Relaxed structures from a DFT study of the aqueous equilibrium [Al(C2H6O7P2)(H2O)5]⁺ ⇌ [Al(C2H5O7P2)(H2O)4] + H2O + H⁺; ligand, in any protonation state: 1-hydroxyethane-1,1-diphosphonate

They can include metastable forms and fragments. Learned potentials proposed many of the starting structures.

A dissolved species (1 Al, 2 C, 14 H, 11 O and 2 P atoms, charge +1, singlet), relaxed in B3LYP-D4 in a continuum of water:
30
pbc="F F F"
Al -0.192 -1.57 0.411
O -1.33 -0.097 0.461
P -0.864 1.311 0.88
O -0.132 1.335 2.184
O -2.135 2.26 0.974
C 0.132 1.996 -0.535
C 0.989 3.166 -0.06
O -0.789 2.472 -1.522
P 1.101 0.592 -1.265
O 1.212 -0.518 -0.207
O 2.544 1.2 -1.507
O 0.411 0.139 -2.519
H 1.514 3.611 -0.916
H 0.347 3.933 0.398
H 1.728 2.839 0.682
O -0.669 -2.026 -1.407
O 0.421 -1.267 2.225
O 0.873 -3.18 0.446
O -1.651 -2.656 1.058
H -2.559 2.454 0.117
H -0.97 1.757 -2.158
H 3.173 0.622 -1.976
H -1.596 -2.243 -1.598
H -0.385 -1.313 -2.047
H 0.315 -0.3 2.459
H 0.002 -1.782 2.934
H 1.67 -3.215 1.002
H 1.092 -3.608 -0.399
H -1.696 -3.608 0.868
H -2.556 -2.302 1.016

A dissolved species (1 Al, 2 C, 16 H, 12 O and 2 P atoms, charge +1, singlet), relaxed in B3LYP-D4 in a continuum of water:
33
pbc="F F F"
Al -0.354 0.699 1.718
O -1.696 -1.535 -3.595
P -0.976 -0.523 -2.795
O -1.955 0.146 -1.736
O -0.361 0.625 -3.692
C 0.462 -1.121 -1.809
C 1.459 -1.844 -2.716
O -0.078 -2.024 -0.824
P 1.252 0.342 -0.958
O 0.091 0.863 -0.035
O 1.556 1.348 -2.043
O 2.401 -0.153 -0.105
H 0.972 -2.69 -3.224
H 1.869 -1.164 -3.473
H 2.292 -2.229 -2.108
O 0.248 2.505 2.075
O -2.113 1.479 1.451
O 1.329 -0.074 2.202
O -1.141 -1.01 1.384
O -0.826 0.577 3.584
H -1.46 0.615 -1.019
H 0.397 1.094 -3.212
H 0.632 -2.613 -0.517
H 0.491 2.781 2.975
H 0.892 2.901 1.463
H -2.782 0.953 0.98
H -2.175 2.389 1.112
H 1.86 0.362 2.888
H 1.913 -0.166 1.365
H -0.805 -1.463 0.556
H -1.197 -1.67 2.093
H -0.452 -0.12 4.151
H -1.746 0.72 3.864

A dissolved species (1 Al, 2 C, 14 H, 11 O and 2 P atoms, charge +1, singlet), relaxed in B3LYP-D4 in a continuum of water:
30
pbc="F F F"
Al -0.188 -1.553 0.388
O -1.286 -0.052 0.491
P -0.773 1.34 0.905
O 0.006 1.338 2.182
O -2.019 2.316 1.052
C 0.186 2.015 -0.539
C 1.081 3.167 -0.089
O -0.76 2.513 -1.491
P 1.102 0.596 -1.309
O 1.219 -0.526 -0.265
O 2.55 1.176 -1.587
O 0.365 0.17 -2.546
H 1.585 3.606 -0.961
H 0.47 3.943 0.395
H 1.839 2.821 0.625
O -0.726 -1.98 -1.418
O 0.492 -1.28 2.184
O 0.874 -3.163 0.356
O -1.658 -2.603 1.077
H -2.476 2.514 0.214
H -0.979 1.805 -2.122
H 3.159 0.586 -2.066
H -1.663 -2.177 -1.584
H -0.446 -1.268 -2.062
H 0.421 -0.312 2.427
H 0.079 -1.786 2.903
H 0.684 -3.862 -0.292
H 1.167 -3.595 1.176
H -1.759 -3.544 0.854
H -2.546 -2.208 1.1

A dissolved species (1 Al, 2 C, 14 H, 11 O and 2 P atoms, charge +1, singlet), relaxed in B3LYP-D4 in a continuum of water:
30
pbc="F F F"
Al -0.196 -1.563 0.418
O -1.344 -0.107 0.452
P -0.921 1.315 0.869
O -0.249 1.359 2.205
O -2.211 2.242 0.895
C 0.118 2.008 -0.511
C 0.969 3.167 0.003
O -0.777 2.503 -1.514
P 1.1 0.614 -1.243
O 1.211 -0.507 -0.199
O 2.541 1.234 -1.47
O 0.421 0.176 -2.509
H 1.517 3.623 -0.833
H 0.321 3.93 0.459
H 1.689 2.822 0.756
O -0.606 -2.024 -1.421
O 0.294 -1.243 2.267
O 0.941 -3.12 0.501
O -1.671 -2.674 0.994
H -2.554 2.471 0.011
H -0.933 1.801 -2.171
H 3.172 0.665 -1.947
H -1.51 -2.303 -1.641
H -0.344 -1.299 -2.055
H 1.183 -1.501 2.562
H 0.186 -0.272 2.485
H 1.041 -3.66 -0.302
H 0.9 -3.733 1.255
H -2.572 -2.314 0.942
H -1.716 -3.612 0.741

A dissolved species (1 Al, 2 C, 16 H, 12 O and 2 P atoms, charge +1, singlet), relaxed in B3LYP-D4 in a continuum of water:
33
pbc="F F F"
Al -0.654 -1.757 0.3
O 1.232 0.495 -2.022
P 1.878 1.138 -0.817
O 2.479 0.226 0.22
O 3.076 2.103 -1.287
C 0.657 2.297 -0.041
C 1.245 2.921 1.224
O 0.383 3.367 -0.957
P -0.942 1.449 0.366
O -0.616 0.003 0.731
O -1.719 1.323 -1.037
O -1.725 2.226 1.361
H 2.219 3.381 1.003
H 0.566 3.695 1.606
H 1.385 2.161 2.005
O -1.097 -2.281 2.123
O 1.182 -1.903 0.726
O -2.568 -1.696 -0.027
O -0.764 -3.656 -0.084
O -0.269 -1.522 -1.552
H 1.753 -1.068 0.541
H 0.328 -0.722 -1.791
H -0.289 -4.026 -0.847
H -0.41 -2.166 2.802
H -3.007 -2.452 -0.453
H 0.021 3.01 -1.785
H -2.259 2.098 -1.267
H -0.712 -4.304 0.639
H 2.847 2.703 -2.016
H -2.951 -0.887 -0.41
H -1.929 -1.954 2.504
H 1.674 -2.68 0.417
H -1.014 -1.523 -2.174

A dissolved species (1 Al, 2 C, 16 H, 12 O and 2 P atoms, charge +1, singlet), relaxed in B3LYP-D4 in a continuum of water:
33
pbc="F F F"
Al -0.56 -1.776 0.366
O 1.204 0.486 -2.049
P 1.846 1.182 -0.872
O 2.495 0.32 0.179
O 3.001 2.175 -1.388
C 0.596 2.317 -0.106
C 1.186 3.001 1.127
O 0.264 3.348 -1.048
P -0.96 1.42 0.361
O -0.573 -0.003 0.753
O -1.767 1.226 -1.018
O -1.747 2.195 1.355
H 2.136 3.491 0.871
H 0.485 3.761 1.5
H 1.371 2.272 1.928
O -0.961 -2.266 2.206
O 1.286 -1.844 0.768
O -2.479 -1.768 0.057
O -0.553 -3.686 0.047
O -0.201 -1.576 -1.495
H 1.821 -0.994 0.549
H -0.952 -1.627 -2.108
H -0.604 -4.05 -0.852
H -0.249 -2.162 2.859
H -2.873 -0.985 -0.367
H -0.09 2.952 -1.861
H -2.333 1.979 -1.259
H -1.007 -4.303 0.646
H 2.742 2.74 -2.136
H -2.913 -2.549 -0.326
H -1.77 -1.907 2.61
H 1.8 -2.61 0.47
H 0.359 -0.759 -1.765

A dissolved species (1 Al, 2 C, 16 H, 12 O and 2 P atoms, charge +1, singlet), relaxed in B3LYP-D4 in a continuum of water:
33
pbc="F F F"
Al -0.57 -1.737 0.382
O 1.197 0.503 -2.05
P 1.852 1.201 -0.882
O 2.504 0.339 0.168
O 3.01 2.184 -1.41
C 0.616 2.347 -0.11
C 1.215 3.019 1.126
O 0.294 3.385 -1.046
P -0.95 1.465 0.355
O -0.579 0.04 0.75
O -1.755 1.284 -1.026
O -1.732 2.25 1.347
H 2.171 3.499 0.87
H 0.523 3.786 1.501
H 1.392 2.286 1.924
O -0.931 -2.167 2.243
O 1.278 -1.808 0.767
O -2.492 -1.74 0.105
O -0.569 -3.651 0.058
O -0.231 -1.543 -1.485
H 1.818 -0.962 0.543
H 0.336 -0.733 -1.758
H -1.022 -4.272 0.652
H -0.26 -2.633 2.769
H -2.915 -0.95 -0.275
H -0.071 2.998 -1.859
H -2.312 2.044 -1.266
H -0.632 -4.006 -0.845
H 2.748 2.751 -2.156
H -2.926 -2.515 -0.289
H -1.801 -2.507 2.514
H 1.785 -2.578 0.467
H -0.992 -1.579 -2.086

A dissolved species (1 Al, 2 C, 16 H, 12 O and 2 P atoms, charge +1, singlet), relaxed in B3LYP-D4 in a continuum of water:
33
pbc="F F F"
Al 0.592 -1.613 -0.9
O 1.18 0.444 2.086
P -0.271 0.855 2.151
O -1.325 -0.216 2.044
O -0.562 1.625 3.529
C -0.561 2.106 0.814
C -1.785 2.979 1.074
O 0.592 2.96 0.729
P -0.716 1.249 -0.824
O 0.389 0.187 -0.832
O -0.319 2.392 -1.87
O -2.059 0.716 -1.191
H -1.636 3.565 1.992
H -1.943 3.674 0.236
H -2.686 2.361 1.19
O -0.721 -2.075 0.417
O 1.956 -1.42 0.424
O -0.785 -1.66 -2.275
O 0.918 -3.505 -1.086
O 1.95 -1.469 -2.294
H 1.71 -0.709 1.109
H 2.787 -1.035 -2.057
H 1.444 -3.822 -1.839
H -0.58 -2.879 0.942
H -1.473 -0.972 -2.119
H 1.393 2.421 0.849
H 0.44 2.935 -1.584
H 0.248 -4.183 -0.891
H 0.134 2.251 3.794
H -1.249 -2.495 -2.455
H -0.999 -1.349 1.086
H 2.256 -2.207 0.907
H 1.682 -1.108 -3.157

A dissolved species with 12 outer waters (1 Al, 2 C, 38 H, 23 O and 2 P atoms, charge +1, singlet), relaxed in B3LYP-D4 in a continuum of water:
66
pbc="F F F"
Al -0.45 -0.876 0.037
O -1.227 0.792 0.268
P -0.512 2.132 0.476
O 0.455 2.151 1.624
O -1.643 3.218 0.706
C 0.299 2.582 -1.128
C 1.297 3.719 -0.921
O -0.729 3.031 -2.02
P 1.059 1.045 -1.877
O 1.065 -0.052 -0.794
O 2.519 1.355 -2.323
O 0.203 0.684 -3.062
H 1.746 4.002 -1.884
H 0.777 4.596 -0.505
H 2.095 3.428 -0.229
O -1.339 -1.036 -1.717
O 0.42 -0.712 1.727
O 0.301 -2.596 -0.171
O -1.978 -1.686 0.84
H -2.426 3.15 0.053
H -0.925 2.306 -2.643
H 3.25 1.654 -1.629
H -2.259 -0.643 -1.682
H -0.855 -0.489 -2.394
H 0.567 0.186 2.079
H 0.584 -1.419 2.42
H 1.121 -2.942 0.284
H -0.004 -3.208 -0.882
H -2.289 -2.588 0.539
H -2.786 -1.13 1.008
O 2.473 -3.298 1.161
H 3.045 -4.027 0.875
H 2.962 -2.452 0.97
O -3.709 0.209 -1.487
H -4.442 -0.078 -2.053
H -3.994 0.019 -0.558
O 3.397 -0.891 0.452
H 2.62 -0.665 -0.109
H 3.411 -0.143 1.088
O 4.335 2.06 -0.739
H 3.947 1.98 0.167
H 4.972 1.308 -0.806
O -4.146 -0.168 1.179
H -3.968 0.647 1.719
H -4.938 -0.581 1.555
O -1.064 -3.795 -2.148
H -0.811 -4.242 -2.97
H -1.288 -2.872 -2.383
O 5.748 -0.31 -0.829
H 5.777 -0.683 -1.724
H 4.916 -0.663 -0.427
O 3.123 1.601 1.684
H 3.469 1.984 2.503
H 2.161 1.835 1.659
O 1.012 -2.648 3.382
H 0.278 -3.26 3.544
H 1.58 -3.092 2.709
O -3.588 2.084 2.593
H -2.877 2.548 2.11
H -3.211 1.89 3.465
O -2.826 -4.05 -0.035
H -2.596 -4.781 0.559
H -2.253 -4.168 -0.825
O -3.67 2.956 -0.898
H -4.492 3.083 -0.401
H -3.688 2.011 -1.183

A dissolved species with 12 outer waters (1 Al, 2 C, 40 H, 24 O and 2 P atoms, charge +1, singlet), relaxed in B3LYP-D4 in a continuum of water:
69
pbc="F F F"
Al -0.35 -0.96 -0.062
O 1.685 1.592 -1.941
P 2.07 2.278 -0.642
O 2.631 1.397 0.441
O 3.197 3.384 -0.942
C 0.639 3.278 0.008
C 1.028 3.904 1.351
O 0.362 4.373 -0.872
P -0.874 2.213 0.246
O -0.385 0.794 0.517
O -1.699 2.279 -1.103
O -1.76 2.739 1.341
H 1.967 4.466 1.246
H 0.235 4.595 1.667
H 1.155 3.144 2.128
O -0.561 -1.695 1.714
O 1.523 -0.977 0.236
O -2.254 -0.999 -0.253
O -0.26 -2.723 -0.79
O -0.116 -0.393 -1.877
H 1.984 -0.097 0.337
H -0.915 -0.215 -2.445
H 0.307 -2.912 -1.593
H 0.272 -1.775 2.247
H -2.801 -0.368 0.285
H 0.128 4.073 -1.768
H -1.211 2.342 -1.98
H -0.427 -3.53 -0.256
H 2.999 3.964 -1.698
H -2.722 -1.884 -0.234
H -1.245 -1.269 2.33
H 2.181 -1.614 -0.156
H 0.513 0.366 -1.972
O 2.912 -0.739 -2.945
H 2.567 0.118 -2.604
H 3.518 -0.515 -3.666
O -3.43 -3.383 -0.179
H -2.768 -3.896 0.338
H -4.234 -3.384 0.362
O 3.507 -2.382 -0.817
H 3.297 -3.282 -1.11
H 3.471 -1.836 -1.637
O 1.643 -1.894 3.262
H 2.386 -2.399 2.895
H 1.49 -2.266 4.145
O 1.863 0.924 3.131
H 1.844 -0.055 3.17
H 2.112 1.136 2.206
O 1.249 -3.054 -2.955
H 1.761 -2.22 -3.051
H 0.689 -3.1 -3.744
O -0.739 1.696 3.767
H -1.093 2.143 2.966
H 0.185 1.448 3.524
O -2.236 -0.553 3.343
H -2.918 -0.183 2.742
H -1.695 0.24 3.595
O -3.661 0.714 1.32
H -4.574 0.964 1.115
H -3.144 1.554 1.37
O -1.206 -4.373 1.128
H -0.923 -5.15 1.632
H -0.997 -3.586 1.673
O -0.318 2.766 -3.282
H -0.594 2.426 -4.146
H 0.514 2.295 -3.036
O -2.216 0.056 -3.461
H -2.786 -0.727 -3.524
H -2.772 0.729 -3.036
